Triclinic NiTa2F12 from first principles

The starting structure is a guess, made by putting other elements into another crystal's structure, and relaxing or resizing it with learned potentials.

Structure relaxed by r2SCAN+rVV10 in our DFT code. Also run on that structure: the hybrid HSE06 (our DFT code). Relaxed separately: rVV10 (our DFT code).

Computing times, on virtual CPUs of a shared AMD EPYC server
Method | k-points | One run
r2SCAN+rVV10 (our DFT code) | 6×6×3 | 90 s on 2 CPUs
r2SCAN+rVV10 (VASP) | 6×6×3 | not given
rVV10 (our DFT code) | 6×6×3 | 2.1 min on 1 CPU
r2SCAN (our DFT code) | 6×6×3 | 1.8 min on 4 CPUs
HSE03 (our DFT code) | 3×3×2 | 47 s on 2 CPUs
HSE06 (our DFT code) | 3×3×2 | 45 s on 2 CPUs
PBEsol+DMFT (w2dynamics) | 8×8×4 | not given
One run is the wall time to compute the 15-atom cell from scratch, at fixed geometry with those k-points, plus any analysis of its bands, orbitals and charges, which differs between methods. DMFT's k-points and times are for primitive cells, which can have fewer atoms, and one run covers its bands and all the iterations of its loop.

The spins were started parallel, and another order may lie lower.

The crystal is triclinic (P-1). Its primitive cell in fractional coordinates:
a, b, c = 4.928, 5.335, 8.636 Å; α, β, γ = 74.51°, 89.91°, 63.14°
F 0.0317 0.2636 0.4481
F 0.9683 0.7364 0.5519
F 0.0046 0.7397 0.8715
F 0.9954 0.2603 0.1285
F 0.0674 0.2609 0.8075
F 0.9326 0.7391 0.1925
F 0.4492 0.7477 0.0638
F 0.5508 0.2523 0.9362
F 0.4516 0.7497 0.711
F 0.5484 0.2503 0.289
F 0.4604 0.7397 0.3699
F 0.5396 0.2603 0.6301
Ni 0 0 0
Ta 0.263 0.5136 0.7321
Ta 0.737 0.4864 0.2679

Property | r2SCAN+rVV10 | HSE06 | rVV10
Band gap (eV) | 3.52 | 6.33 | 2.01
Formation energy (eV/atom) | −3.270 | n/a | −3.059
Spin moment per atom (μB) | 0.13 | 0.13 | 0.13
Volume per atom (Å³) | 12.89 | n/a | 13.55
Bulk modulus (GPa) | n/a | n/a | 23
Shear modulus (GPa) | n/a | n/a | 16

In r2SCAN+rVV10 the valence edge is mainly Ni d; the conduction edge is mainly Ni d. Dynamical mean-field theory (PBEsol+DMFT in w2dynamics; U = 8.9 eV and J = 0.93 eV on Ni d; a static U of 12 eV on F p) describes the paramagnet at 600 K. Such results depend on U and J, and a gap is typically 0.6 eV off. The paramagnet is an insulator, whose states are 93% Ni d just below the gap and 0% just above. It has a gap of about 5.4 eV and unscreened d moments of up to 1.9 μB.

At 0 K, rVV10 finds no imaginary vibration at the zone centre.